Relaxed point defects in CsZr2N3 (I4/mmm)

Each is one defect in a periodic cell, named by the atoms that it adds and removes. Nearby atoms may have rearranged, and its site needn't be the most stable one. Unless it was free, the lattice is the bulk crystal's, which may come from another functional.

N in place of one Cs atom (Cs8N28Zr18, charge +1, atomic moments summing to 0.7 μB), loosely relaxed in r2SCAN:
54
Lattice="-6.3758 -6.3758 -5.4901 -6.3758 6.3758 -5.4901 6.3758 -6.3758 -5.4901" pbc="T T T"
Zr -6.328 -6.325 -14.468
N -4.242 -6.378 -13.745
N -6.382 -4.24 -13.746
Zr -4.291 -4.287 -12.977
Cs -2.177 -6.402 -10.986
N -4.242 -4.237 -10.984
Cs -6.406 -2.173 -10.986
Cs -2.1 -2.094 -10.979
Zr -0.025 -8.508 -8.957
Zr -4.279 -4.275 -8.989
Zr 0.007 -4.282 -8.977
Zr -8.51 -0.019 -8.957
Zr -4.286 0.009 -8.977
N -0.016 -2.131 -8.364
N -2.135 -0.011 -8.363
N -2.139 -8.512 -8.24
N 2.143 -8.498 -8.224
N -4.24 -6.37 -8.228
N -0.017 -6.383 -8.243
N 2.113 -4.264 -8.245
N -6.373 -4.235 -8.226
N -2.119 -4.216 -8.243
N -8.517 -2.136 -8.243
N -4.221 -2.116 -8.243
N -6.386 -0.011 -8.241
N -8.502 2.147 -8.224
N -4.268 2.116 -8.247
Zr -2.075 -2.071 -7.741
Zr -2.135 -6.391 -7.516
Zr 2.078 -6.362 -7.509
Zr -6.327 -6.323 -7.521
Zr -6.397 -2.131 -7.517
Zr 2.083 -2.111 -7.514
Zr -6.365 2.083 -7.508
Zr -2.115 2.086 -7.514
N -0.941 -0.924 -5.802
N -2.14 -6.375 -5.493
N 2.055 -6.36 -5.5
N -6.288 -6.286 -5.504
Cs -0.045 -4.242 -5.497
Cs 4.219 -4.245 -5.5
Cs -4.138 -4.137 -5.486
N -6.379 -2.137 -5.493
N 2.032 -2.125 -5.499
Cs -4.248 -0.039 -5.495
N -2.128 2.034 -5.499
N -6.364 2.06 -5.5
Cs -4.249 4.219 -5.501
N -1.743 -1.741 -5.449
Zr 2.088 -2.107 -3.484
Zr -2.111 2.09 -3.483
Zr -2.089 -2.085 -3.191
N -0.017 -2.126 -2.666
N -2.132 -0.013 -2.666

N in place of one Cs atom (Cs8N28Zr18, charge -1, atomic moments summing to 0.7 μB), loosely relaxed in r2SCAN:
54
Lattice="-6.3758 -6.3758 -5.4901 -6.3758 6.3758 -5.4901 6.3758 -6.3758 -5.4901" pbc="T T T"
N -4.275 -6.39 -13.767
N -6.437 -4.28 -13.832
Zr -4.329 -4.332 -13.05
Cs -2.095 -6.515 -10.984
N -5.067 -4.547 -10.985
N -3.744 -4.356 -10.984
N -0.04 -4.294 -10.985
Cs -6.44 -2.127 -10.984
Cs -2.122 -2.105 -10.984
N -8.515 -0.036 -10.984
N -4.297 -0.035 -10.985
N -0.032 -0.026 -10.983
Zr -0.032 -8.547 -8.963
Zr -0.039 -4.285 -8.958
Zr -8.515 -0.025 -8.962
Zr -4.287 -0.037 -8.96
Zr -4.325 -4.329 -8.918
Zr -0.05 -0.029 -8.948
N -4.29 -2.194 -8.257
N -0.033 -2.163 -8.27
N -2.172 -0.038 -8.265
N -8.521 2.091 -8.307
N -4.288 2.095 -8.25
N 2.09 -8.572 -8.223
N -2.163 -8.537 -8.242
N -4.281 -6.387 -8.2
N -0.03 -6.413 -8.243
N -2.143 -4.286 -8.175
N 2.092 -4.283 -8.229
N -8.542 -2.158 -8.235
N -6.399 -0.04 -8.237
N -6.433 -4.282 -8.132
Zr -2.144 -6.405 -7.516
Zr 2.085 -6.416 -7.521
Zr -6.412 -2.174 -7.515
Zr -2.127 -2.144 -7.502
Zr 2.063 -2.127 -7.507
Zr -6.419 2.089 -7.523
Zr -2.138 2.068 -7.507
Cs -4.266 -4.287 -5.495
Cs 4.201 -4.27 -5.494
Cs -0.029 -4.248 -5.495
N -6.373 -2.172 -5.493
N -2.144 -2.14 -5.495
N 2.069 -2.126 -5.494
Cs -4.248 -0.036 -5.495
N -2.157 2.091 -5.493
Cs -4.278 4.221 -5.494
Zr -2.123 -2.141 -3.489
Zr 2.066 -2.125 -3.482
Zr -2.134 2.07 -3.48
N -0.029 -2.164 -2.72
N -2.176 -0.036 -2.722
Zr -0.052 -0.031 -2.037

N in place of one Zr atom (Cs9N28Zr17, charge +1), loosely relaxed in r2SCAN:
54
Lattice="-6.3758 -6.3758 -5.4901 -6.3758 6.3758 -5.4901 6.3758 -6.3758 -5.4901" pbc="T T T"
N -3.985 -6.359 -13.59
N -6.358 -3.987 -13.589
Zr -4.093 -8.37 -13.015
Zr -4.353 -4.356 -12.994
Zr -8.369 -4.092 -13.014
Cs -2.327 -2.327 -11.078
N -4.166 -8.434 -10.984
N -8.434 -4.166 -10.983
Cs -2.022 -10.615 -10.908
Cs -2.059 -6.332 -10.939
N -4.397 -4.397 -10.95
Cs -6.333 -2.06 -10.938
Cs -10.615 -2.024 -10.908
N -0.366 -0.368 -10.385
N -0.75 -0.75 -9.233
Zr -4.211 -8.453 -8.961
Zr -8.453 -4.209 -8.959
Zr 0.034 -4.198 -9.031
Zr -4.197 0.035 -9.03
Zr 0.079 -8.409 -8.937
Zr -4.364 -4.365 -8.943
Zr -8.407 0.081 -8.938
N -0.237 -1.9 -8.554
N -1.899 -0.239 -8.551
N -2.145 -4.269 -8.279
N 2.12 -4.155 -8.289
N -4.269 -2.146 -8.28
N -4.153 2.121 -8.288
N -2.119 -8.433 -8.203
N 2.159 -8.418 -8.232
N 0.04 -6.279 -8.223
N -8.434 -2.116 -8.203
N -6.278 0.039 -8.22
N -8.417 2.16 -8.234
N -4.322 -6.393 -8.128
N -6.393 -4.321 -8.127
Zr -2.091 -6.325 -7.484
Zr 2.151 -6.299 -7.545
Zr -2.303 -2.303 -7.51
Zr -6.324 -2.092 -7.483
Zr -6.299 2.151 -7.546
Cs -0.106 -0.108 -5.779
N -2.095 -6.289 -5.494
N 2.145 -6.313 -5.519
Cs 0.056 -4.169 -5.547
N -2.286 -2.288 -5.49
N -6.288 -2.095 -5.492
Cs -4.166 0.051 -5.548
N -6.312 2.146 -5.519
Cs -4.52 -4.52 -5.331
Zr -2.198 -2.196 -3.477
N 0.019 -2.071 -2.736
N -2.072 0.02 -2.737
Zr -0.097 -0.098 -1.977

N in place of one Zr atom (Cs9N28Zr17, charge -1), loosely relaxed in r2SCAN:
54
Lattice="-6.3758 -6.3758 -5.4901 -6.3758 6.3758 -5.4901 6.3758 -6.3758 -5.4901" pbc="T T T"
N -6.352 -6.381 -16.298
N -4.026 -6.377 -13.565
N -6.378 -4.019 -13.555
Zr -4.297 -4.297 -13.021
N -4.227 -8.522 -10.987
Cs -2.113 -6.374 -10.965
N -8.521 -4.226 -10.986
N -4.231 -4.229 -10.99
Cs -6.381 -2.103 -10.963
Cs -2.125 -2.136 -10.946
N 0.002 -0.008 -9.668
Zr -8.519 -4.231 -8.961
Zr -4.231 -4.232 -8.965
Zr 0.001 -8.482 -8.922
Zr 0 -4.263 -8.923
Zr -8.479 0.001 -8.923
Zr -4.268 0.001 -8.925
N -2.162 -8.467 -8.268
N 2.162 -8.466 -8.268
N -2.162 -4.287 -8.267
N 2.162 -4.286 -8.272
N -8.468 -2.161 -8.272
N -4.29 -2.162 -8.272
N -8.468 2.162 -8.272
N -4.289 2.163 -8.269
N -4.297 -6.375 -8.241
N -6.374 -4.297 -8.234
N -0.004 -6.372 -8.128
N -0.002 -2.351 -8.063
N -6.373 0 -8.12
N -2.362 -0.001 -8.056
Zr -2.134 -6.377 -7.509
Zr 2.129 -6.375 -7.512
Zr -6.377 -2.133 -7.51
Zr -2.084 -2.082 -7.529
Zr 2.081 -2.08 -7.529
Zr -6.377 2.134 -7.509
Zr -2.082 2.082 -7.529
Cs -0.004 -0.002 -5.735
N -2.181 -6.373 -5.495
N 2.179 -6.377 -5.498
Cs 0.003 -4.269 -5.471
Cs -4.248 -4.236 -5.464
Cs 4.247 -4.249 -5.46
N -6.377 -2.175 -5.495
N -2.148 -2.152 -5.496
Cs -4.257 -0.002 -5.469
N -6.375 2.173 -5.495
Cs -4.245 4.237 -5.462
Zr -2.146 -2.145 -3.471
Zr 2.145 -2.144 -3.473
N 0.001 -2.08 -2.746
N -2.08 0 -2.739
Zr 0.001 -0.001 -2.228

N in place of one Zr atom (Cs9N28Zr17, charge -3, atomic moments summing to 1.3 μB), loosely relaxed in r2SCAN:
54
Lattice="-6.3758 -6.3758 -5.4901 -6.3758 6.3758 -5.4901 6.3758 -6.3758 -5.4901" pbc="T T T"
N -3.986 -6.378 -13.47
N -6.377 -3.985 -13.458
Zr -4.293 -4.294 -12.993
N 0.005 -8.564 -10.966
N -8.554 -4.195 -10.982
N -4.199 -4.207 -10.98
N 0.003 -4.193 -10.962
N -8.558 -0.003 -10.962
N -4.189 0 -10.968
Cs -2.049 -10.7 -10.896
Cs -2.094 -6.381 -10.943
Cs -6.37 -2.098 -10.935
Cs -2.045 -2.043 -10.889
N -0.05 0.033 -10.056
Zr -4.223 -8.523 -8.964
Zr -8.526 -4.22 -8.968
Zr -4.22 -4.224 -8.966
Zr 0.005 -8.49 -8.887
Zr 0.005 -4.267 -8.884
Zr -8.48 -0.001 -8.883
Zr -4.257 0 -8.889
N -2.151 -8.466 -8.251
N -4.242 -6.374 -8.322
N -2.151 -4.293 -8.25
N -6.373 -4.244 -8.324
N -4.29 2.158 -8.253
N 2.162 -8.469 -8.247
N 2.162 -4.288 -8.244
N -8.466 -2.155 -8.246
N -4.287 -2.157 -8.248
N -8.464 2.156 -8.247
N -0.002 -6.379 -8.119
N -6.366 -0.002 -8.119
N -0.001 -2.388 -7.976
N -2.389 -0.003 -7.963
Zr -2.149 -6.38 -7.495
Zr 2.144 -6.379 -7.5
Zr -6.376 -2.149 -7.499
Zr -2.085 -2.087 -7.504
Zr 2.08 -2.083 -7.503
Zr -6.376 2.144 -7.495
Zr -2.089 2.085 -7.505
Cs -0.005 -0.001 -5.732
Cs 0.001 -4.279 -5.451
N -2.174 -2.179 -5.49
N 2.168 -2.167 -5.489
Cs -4.335 -4.342 -5.397
Cs -4.275 0.001 -5.445
Cs -4.341 4.342 -5.392
Zr -2.148 -2.153 -3.475
N 0.003 -2.137 -2.83
N -2.134 0.002 -2.837
Zr -0.004 0 -2.299
N 0 -0.006 -0.318

N in place of one Zr atom (Cs9N28Zr17, charge -5), loosely relaxed in r2SCAN:
54
Lattice="-6.3758 -6.3758 -5.4901 -6.3758 6.3758 -5.4901 6.3758 -6.3758 -5.4901" pbc="T T T"
N -3.998 -6.386 -13.53
N -6.359 -3.989 -13.484
Zr -4.242 -8.484 -13.007
Zr -4.285 -4.293 -13.015
Zr -8.486 -4.133 -12.926
Cs -1.953 -2.057 -11.098
N -4.163 -8.544 -11
Cs -2.078 -6.366 -10.978
N -4.204 -4.21 -11.003
N -8.571 -4.063 -10.942
Cs -6.327 -2.074 -10.942
Cs -1.884 -10.847 -10.817
Cs -10.856 -1.883 -10.812
Zr -4.204 -8.509 -8.997
Zr -4.221 -4.225 -8.985
Zr 0.04 -8.469 -8.9
Zr 0.067 -4.29 -8.931
Zr -8.501 -4.2 -8.947
N -2.081 -0.53 -8.923
Zr -8.454 0.002 -8.91
Zr -4.137 0.001 -8.926
N -4.166 -6.366 -8.373
N -6.353 -4.195 -8.392
N 2.177 -8.493 -8.26
N -2.108 -8.422 -8.277
N -2.099 -4.297 -8.304
N -8.434 2.108 -8.261
N -4.246 2.173 -8.289
N 0.034 -6.373 -8.162
N 2.186 -4.302 -8.241
N -4.267 -2.197 -8.189
N -8.452 -2.145 -8.223
N -6.329 -0.032 -8.182
N 0.074 -2.429 -8.004
Zr -6.36 -6.374 -7.835
N -2.247 0.158 -7.675
Zr -2.045 -2.166 -7.608
Zr -2.128 -6.367 -7.532
Zr 2.194 -6.385 -7.526
Zr -6.334 -2.135 -7.51
Zr -6.319 2.132 -7.549
N -6.351 -6.36 -6.006
Cs -0.001 -0.003 -5.744
N -2.146 -6.375 -5.496
N 2.157 -6.357 -5.508
Cs 0.04 -4.271 -5.472
N -6.343 -2.151 -5.476
N -2.139 -2.202 -5.488
Cs -4.192 -0.024 -5.464
N -6.297 2.137 -5.519
Cs -4.416 -4.426 -5.381
Zr -2.111 -2.172 -3.523
N 0.042 -2.193 -2.895
N -2.16 -0.001 -2.895

N in place of one Zr atom (Cs9N28Zr17, charge -2, atomic moments summing to 0.6 μB), loosely relaxed in r2SCAN:
54
Lattice="-6.3758 -6.3758 -5.4901 -6.3758 6.3758 -5.4901 6.3758 -6.3758 -5.4901" pbc="T T T"
N -4.019 -6.377 -13.523
N -6.377 -3.982 -13.495
Zr -8.448 -4.289 -12.999
Zr -4.304 -4.292 -12.999
N -4.221 -8.529 -10.975
N -4.221 -4.224 -10.975
N 0.001 -4.2 -10.977
N -8.568 0 -10.977
N -4.182 0 -10.975
Cs -2.088 -10.646 -10.921
Cs -2.1 -6.378 -10.944
Cs -6.376 -2.1 -10.939
Cs -2.089 -2.106 -10.92
N -0.018 -0.003 -9.938
Zr -8.522 -4.216 -8.956
Zr -4.231 -4.218 -8.957
Zr 0.001 -8.475 -8.902
Zr 0.001 -4.277 -8.901
Zr -8.495 0 -8.907
Zr -4.257 0 -8.904
N -2.159 -8.461 -8.254
N 2.16 -8.462 -8.253
N -4.288 -6.376 -8.263
N -6.376 -4.264 -8.294
N -2.16 -4.291 -8.256
N 2.16 -4.291 -8.254
N -8.47 -2.153 -8.254
N -4.282 -2.154 -8.257
N -8.47 2.152 -8.252
N -4.281 2.154 -8.256
N 0.003 -6.376 -8.102
N -6.375 0.001 -8.124
N -0.001 -2.392 -8.003
N -2.355 -0.001 -8.028
Zr -6.375 -6.375 -7.782
Zr -2.146 -6.375 -7.504
Zr 2.151 -6.376 -7.502
Zr -6.374 -2.135 -7.507
Zr -2.073 -2.086 -7.509
Zr 2.073 -2.084 -7.509
Zr -6.374 2.138 -7.506
Cs -0.002 -0.001 -5.736
N -6.374 -2.177 -5.488
N -2.158 -2.156 -5.484
Cs -4.273 0 -5.452
N -2.156 2.156 -5.484
Cs -4.29 -4.275 -5.427
Cs -0.001 -4.275 -5.448
Cs -4.291 4.273 -5.428
Zr -2.148 -2.162 -3.466
Zr 2.146 -2.159 -3.467
N 0 -2.111 -2.806
N -2.085 -0.001 -2.776
N 0.001 0.001 -0.15

N in place of one Zr atom (Cs9N28Zr17, charge -4, atomic moments summing to 0.7 μB), loosely relaxed in r2SCAN:
54
Lattice="-6.3758 -6.3758 -5.4901 -6.3758 6.3758 -5.4901 6.3758 -6.3758 -5.4901" pbc="T T T"
N -4.018 -6.389 -13.541
N -6.354 -3.931 -13.494
Zr -4.253 -8.476 -13
Zr -4.299 -4.303 -13.017
Zr -8.48 -4 -12.958
Cs -1.988 -2.147 -11.065
N -4.2 -8.511 -10.995
Cs -2.081 -6.371 -10.976
N -4.254 -4.261 -11.002
N -8.561 -4.029 -10.959
N -8.529 -0.001 -10.967
Cs -6.295 -2.049 -10.934
Cs -1.897 -10.752 -10.82
Zr -4.244 -8.47 -8.994
Zr -4.266 -4.263 -8.989
Zr -8.489 -4.17 -8.966
Zr -4.136 0.034 -8.951
Zr 0.084 -8.431 -8.918
Zr 0.121 -4.331 -8.932
Zr -8.454 0.002 -8.898
N -2.066 -0.66 -8.771
N -6.361 -4.194 -8.367
N -2.104 -8.375 -8.309
N -4.199 -6.361 -8.304
N -2.098 -4.356 -8.321
N -4.264 2.234 -8.257
N 2.198 -8.477 -8.243
N 2.213 -4.302 -8.244
N -4.238 -2.209 -8.203
N -8.445 -2.128 -8.212
N -6.294 -0.015 -8.21
N -8.448 2.111 -8.245
N 0.073 -6.372 -8.13
N 0.066 -2.481 -7.979
N -2.143 0.377 -7.962
Zr -2.129 -6.376 -7.505
Zr 2.24 -6.379 -7.532
Zr -2.037 -2.405 -7.535
Zr -6.308 -2.122 -7.519
Zr -6.308 2.131 -7.542
Cs -0.074 -0.007 -5.798
N 2.225 -6.335 -5.481
N -2.156 -2.293 -5.511
N -6.291 -2.111 -5.493
Cs -4.112 -0.007 -5.533
N -6.26 2.105 -5.514
Cs 0.075 -4.31 -5.447
Cs -4.494 -4.489 -5.342
Cs -4.519 4.515 -5.307
Zr -2.118 -2.204 -3.513
N -2.164 -0.007 -2.961
N 0.005 -2.182 -2.894
Zr -0.041 -0.006 -2.313
N -0.113 -0.015 -0.478

Cs in place of one N atom (Cs10N26Zr18, charge +4), loosely relaxed in r2SCAN:
54
Lattice="-6.3758 -6.3758 -5.4901 -6.3758 6.3758 -5.4901 6.3758 -6.3758 -5.4901" pbc="T T T"
Zr -6.367 -6.377 -13.803
N -4.255 -6.378 -13.698
N -6.383 -4.253 -13.681
Zr -4.259 -8.486 -12.991
Zr -4.257 -4.268 -12.992
Zr -8.547 -4.127 -12.988
Cs -2.325 -10.125 -10.98
Cs -2.084 -6.373 -10.982
N -4.411 -4.409 -10.983
N -8.566 -4.07 -10.981
Cs -2.33 -2.632 -10.977
Cs -6.311 -2.062 -10.982
Cs -10.685 -2.008 -10.982
Cs -0.799 0.001 -10.978
Zr -4.255 -8.485 -8.972
Zr 0.058 -8.463 -8.956
Zr -4.253 -4.265 -8.973
Zr 0.059 -4.291 -8.954
Zr -8.542 -4.126 -8.974
Zr -8.449 0.002 -8.961
Zr -4.164 -0.001 -8.96
N -2.111 -8.467 -8.271
N -4.26 -6.375 -8.273
N -6.377 -4.256 -8.29
N -2.109 -4.289 -8.271
N -4.23 -2.143 -8.264
N -6.32 -0.003 -8.258
N -4.23 2.145 -8.266
N 2.15 -8.523 -8.205
Zr -6.37 -6.379 -8.152
N 0.05 -6.376 -8.212
N 2.151 -4.233 -8.203
N -8.492 -2.088 -8.202
N -0.009 -2.124 -8.188
N -8.49 2.09 -8.199
N -2.108 -0.003 -8.143
Zr -2.076 -6.376 -7.512
Zr 2.208 -6.378 -7.51
Zr -2.171 -2.254 -7.496
Zr -6.322 -2.089 -7.519
Zr -6.32 2.084 -7.516
N -2.118 -6.378 -5.491
N 2.51 -6.376 -5.49
Cs -4.302 -4.37 -5.495
Cs 0.059 -4.315 -5.49
N -2.192 -2.306 -5.489
N -6.294 -2.135 -5.492
N 1.967 -1.969 -5.491
Cs -4.183 0.003 -5.491
Cs -0.214 -0.002 -5.491
N -6.294 2.133 -5.49
Zr -2.167 -2.25 -3.483
N -0.002 -2.126 -2.795
N -2.112 0 -2.831

Zr in place of one N atom (Cs9N26Zr19, charge +3), loosely relaxed in r2SCAN:
54
Lattice="-6.3758 -6.3758 -5.4901 -6.3758 6.3758 -5.4901 6.3758 -6.3758 -5.4901" pbc="T T T"
N -4.247 -6.377 -13.812
Zr -4.188 -8.526 -13.059
Zr -4.112 -4.247 -13.117
Zr -6.351 -4.252 -11.491
Cs -2.044 -10.625 -11.014
N -4.16 -8.554 -11.037
Cs -2.15 -6.337 -11.021
N -8.354 -4.249 -11.002
N -4.369 -4.249 -10.986
Cs -2.147 -2.164 -11.02
Cs -10.587 -2.144 -11.029
Cs -6.378 -1.587 -10.998
Zr -4.226 -8.483 -9.018
Zr -0.005 -8.356 -8.983
Zr 0.022 -4.25 -9.013
Zr -0.003 -0.141 -8.983
Zr -8.531 0.01 -9.013
Zr -4.225 -0.015 -9.017
Zr -8.47 -4.249 -8.937
Zr -4.283 -4.249 -8.927
N -6.376 -4.249 -8.369
N -2.125 -8.553 -8.326
N 2.132 -8.497 -8.321
N -4.262 -6.383 -8.284
N -0.023 -6.346 -8.264
N -2.16 -4.251 -8.273
N 2.136 -4.249 -8.297
N -0.023 -2.152 -8.265
N -8.489 -2.126 -8.282
N -4.262 -2.114 -8.286
N -6.379 0.016 -8.292
N -2.125 0.051 -8.324
N -8.507 2.128 -8.274
N -4.265 2.128 -8.277
Zr -2.173 -6.32 -7.563
Zr 2.19 -6.35 -7.568
Zr -2.171 -2.179 -7.564
Zr -2.315 2.126 -7.629
Zr -6.383 -2.06 -7.538
Zr -6.374 2.126 -7.536
N -2.198 -6.286 -5.544
N 2.219 -6.323 -5.546
Cs 0.023 -4.251 -5.54
Cs -4.343 -4.249 -5.516
N -2.196 -2.214 -5.544
N -6.376 -2.023 -5.521
Cs -0.003 -0.535 -5.509
Cs -4.209 0.02 -5.54
N -6.352 2.124 -5.537
N -6.376 6.28 -5.522
Zr -2.152 -2.132 -3.524
N -0.003 -2.138 -2.801
N -2.113 0.006 -2.791
Zr -0.007 -0.061 -2.048

Zr in place of one N atom (Cs9N26Zr19, charge +5), loosely relaxed in r2SCAN:
54
Lattice="-6.3758 -6.3758 -5.4901 -6.3758 6.3758 -5.4901 6.3758 -6.3758 -5.4901" pbc="T T T"
N -4.316 -6.338 -13.688
Zr -4.277 -8.468 -12.968
Zr -4.133 -4.252 -12.925
N -0.011 -12.667 -10.963
N -0.011 -8.581 -10.961
Cs -6.386 -6.298 -10.956
Cs -6.386 -2.207 -10.956
N -8.452 -0.073 -10.955
N -4.324 -0.063 -10.958
Cs -2.126 -6.399 -10.947
N -4.152 -4.25 -10.904
N -0.019 -4.251 -10.942
Cs -2.126 -2.101 -10.946
Zr -4.271 -8.475 -8.941
Zr -0.009 -8.354 -8.888
Zr -4.174 -4.249 -8.902
Zr -0.015 -4.248 -8.95
Zr -0.011 -0.142 -8.892
Zr -8.504 -0.026 -8.939
Zr -4.271 -0.023 -8.942
N -2.081 -8.54 -8.196
N 2.06 -8.546 -8.198
N -4.293 -6.391 -8.227
N -0.018 -6.373 -8.2
N -2.149 -4.252 -8.19
N 2.122 -4.253 -8.184
N -8.494 -2.104 -8.228
N -4.293 -2.105 -8.227
N -0.016 -2.125 -8.2
N -6.385 0.036 -8.23
N -2.08 0.036 -8.194
N -8.518 2.127 -8.203
N -4.269 2.126 -8.204
N -6.403 -4.254 -7.719
Zr -6.393 -1.958 -7.571
Zr -2.129 -6.417 -7.476
Zr 2.099 -6.412 -7.479
Zr -2.129 -2.087 -7.477
Zr -6.395 2.123 -7.462
Zr -2.28 2.125 -7.436
Zr -6.364 -4.247 -5.67
Cs -0.023 -4.251 -5.46
N -2.076 -2.055 -5.465
N 2.052 -2.064 -5.466
Cs -4.277 -0.014 -5.454
Cs -4.277 4.266 -5.455
Cs -3.683 -4.253 -5.412
Cs 3.695 -4.253 -5.411
N -2.248 2.126 -5.417
Zr -2.125 -2.093 -3.45
Zr -2.227 2.127 -3.414
N -0.01 -2.169 -2.735
N -2.119 -0.016 -2.737
Zr -0.016 -0.171 -2.083

Zr in place of one N atom (Cs9N26Zr19, charge +7), loosely relaxed in r2SCAN:
54
Lattice="-6.3758 -6.3758 -5.4901 -6.3758 6.3758 -5.4901 6.3758 -6.3758 -5.4901" pbc="T T T"
N -4.431 -6.254 -13.72
Zr -3.991 -4.249 -12.898
Cs -6.388 -6.202 -11.018
Cs -6.39 -2.301 -11.02
Cs -10.705 -2.043 -10.962
N -8.433 -0.104 -10.951
N -4.39 -0.103 -10.951
Cs -2.073 -6.474 -10.939
N -3.973 -4.249 -10.918
N -0.02 -4.248 -10.948
Cs -2.074 -2.025 -10.937
Zr -0.143 -10.627 -10.06
Zr 0.038 -8.09 -8.981
Zr 0.001 -4.251 -8.951
Zr 0.041 -0.414 -8.98
Zr -8.438 -0.07 -8.95
Zr -4.397 -0.056 -8.96
Zr -4.158 -4.249 -8.947
N -6.368 -4.251 -8.357
N -1.799 -8.768 -8.298
N -1.796 0.27 -8.299
N 1.943 -8.622 -8.233
N -4.21 -6.4 -8.188
N -0.012 -6.278 -8.186
N -0.009 -2.224 -8.183
N -8.536 -2.121 -8.175
N -4.212 -2.1 -8.191
N -6.398 -0.063 -8.217
N -8.466 2.127 -8.214
N -4.338 2.125 -8.224
N 2.081 -4.252 -8.126
N -2.111 -4.25 -8.075
Zr -6.386 -6.25 -7.6
Zr -6.389 -2.25 -7.598
Zr 2.121 -6.373 -7.436
Zr -2.135 -6.347 -7.431
Zr -2.136 -2.151 -7.432
Zr 2.123 -2.132 -7.434
Zr -6.403 2.125 -7.448
Zr -2.424 2.126 -7.408
N -6.404 -5.944 -5.534
Cs 3.666 -4.255 -5.54
Cs -3.807 -4.249 -5.472
N -6.408 -2.556 -5.533
N -2.059 -2.018 -5.462
N 1.992 -2.023 -5.459
Cs -4.335 -0.084 -5.475
Cs -0.03 -4.249 -5.439
N -2.417 2.124 -5.411
Zr -2.06 -2.055 -3.461
Zr 1.982 -2.07 -3.468
Zr -2.245 2.123 -3.454
N -0.021 -2.064 -2.729
N -2.161 -0.007 -2.682

Zr in place of one N atom (Cs9N26Zr19, charge -1), loosely relaxed in r2SCAN:
54
Lattice="-6.3758 -6.3758 -5.4901 -6.3758 6.3758 -5.4901 6.3758 -6.3758 -5.4901" pbc="T T T"
N -4.204 -6.377 -13.755
N -6.366 -4.229 -13.65
Zr -4.249 -8.463 -13.03
Zr -4.246 -4.289 -13.031
Zr -8.504 -4.186 -13.019
Cs -2.129 -10.08 -10.98
N -4.285 -8.403 -10.982
Cs -2.066 -6.376 -10.982
N -4.278 -4.345 -10.983
N -8.53 -4.148 -10.982
Cs -2.115 -2.674 -10.983
Cs -6.317 -2.114 -10.983
Cs -10.703 -2.009 -10.981
Zr -1.913 0.001 -10.975
Zr -4.25 -8.462 -8.933
Zr 0.065 -8.486 -8.923
Zr -4.247 -4.29 -8.934
Zr 0.066 -4.272 -8.923
Zr -8.504 -4.186 -8.945
Zr -8.459 -0.002 -8.946
Zr -4.213 -0.002 -8.898
Zr -0.035 0.001 -8.661
N -6.366 -4.231 -8.31
N -4.233 2.15 -8.251
N -2.097 -8.477 -8.246
N 2.145 -8.528 -8.228
N -4.208 -6.376 -8.207
N 0.045 -6.378 -8.245
N -2.096 -4.278 -8.243
N 2.144 -4.228 -8.223
N -4.231 -2.153 -8.249
N -8.473 -2.102 -8.231
N 0.011 -2.15 -8.164
N -6.33 -0.003 -8.229
N -2.133 -0.003 -8.226
N -8.472 2.098 -8.229
Zr 2.162 -6.379 -7.577
Zr -2.085 -6.378 -7.528
Zr -2.126 -2.193 -7.527
Zr -6.311 -2.111 -7.549
Zr -6.309 2.105 -7.549
N -2.079 -6.377 -5.492
N 2.284 -6.379 -5.494
Cs -4.327 -4.369 -5.493
Cs 0.061 -4.267 -5.492
N -2.149 -2.23 -5.49
N -6.264 -2.086 -5.491
Cs -4.161 -0.005 -5.494
Cs -0.046 0.002 -5.487
N -6.259 2.077 -5.49
Zr -2.126 -2.193 -3.454
N 0.01 -2.148 -2.815
N -2.136 0.001 -2.752
Zr -0.041 0 -2.306

Zr in place of one N atom (Cs9N26Zr19, charge -3), loosely relaxed in r2SCAN:
54
Lattice="-6.3758 -6.3758 -5.4901 -6.3758 6.3758 -5.4901 6.3758 -6.3758 -5.4901" pbc="T T T"
N -4.176 -6.447 -13.693
Zr -4.263 -4.25 -13.127
Zr -4.233 -8.506 -13.004
Cs -2.127 -6.39 -10.981
Cs -6.391 -6.31 -11
N -4.249 -4.251 -11.014
N -0.019 -4.25 -10.969
Cs -6.388 -2.189 -10.994
Cs -2.126 -2.108 -10.983
N -8.495 -0.065 -10.97
N -4.306 -0.053 -10.955
N 0.015 -12.566 -10.942
N 0.01 -8.687 -10.94
Zr -0.583 -10.634 -9.492
Zr -4.223 -4.25 -8.977
Zr -4.267 -8.477 -8.923
Zr 0.097 -8.269 -8.888
Zr -8.496 -4.25 -8.9
Zr -0.002 -4.252 -8.909
Zr 0.109 -0.243 -8.892
Zr -8.475 -0.042 -8.914
Zr -4.26 -0.021 -8.925
N -2.102 -8.543 -8.285
N -6.33 -4.25 -8.266
N 2.114 -4.252 -8.256
N -2.094 0.046 -8.297
N -8.474 2.125 -8.308
N -4.329 2.128 -8.25
N 2.197 -8.433 -8.204
N -4.241 -6.37 -8.228
N -2.13 -4.25 -8.233
N -8.475 -2.145 -8.193
N -4.24 -2.126 -8.23
N -6.373 -0.027 -8.156
N 0.01 -6.265 -8.122
N 0.01 -2.243 -8.116
Zr -2.126 -6.385 -7.521
Zr 2.139 -6.374 -7.516
Zr -6.35 -6.314 -7.507
Zr -6.35 -2.185 -7.506
Zr -2.123 -2.117 -7.522
Zr -6.404 2.125 -7.518
Zr -2.315 2.132 -7.422
Cs 3.816 -4.247 -5.798
Cs -0.04 -4.251 -5.462
Cs -4.091 -4.25 -5.549
N -2.118 -2.06 -5.481
N 2.069 -2.069 -5.462
Cs -4.28 -0.004 -5.48
Cs -4.278 4.251 -5.478
N -2.139 2.124 -5.369
Zr -2.099 -2.083 -3.425
N 0.001 -2.097 -2.666
N -2.098 0.019 -2.706
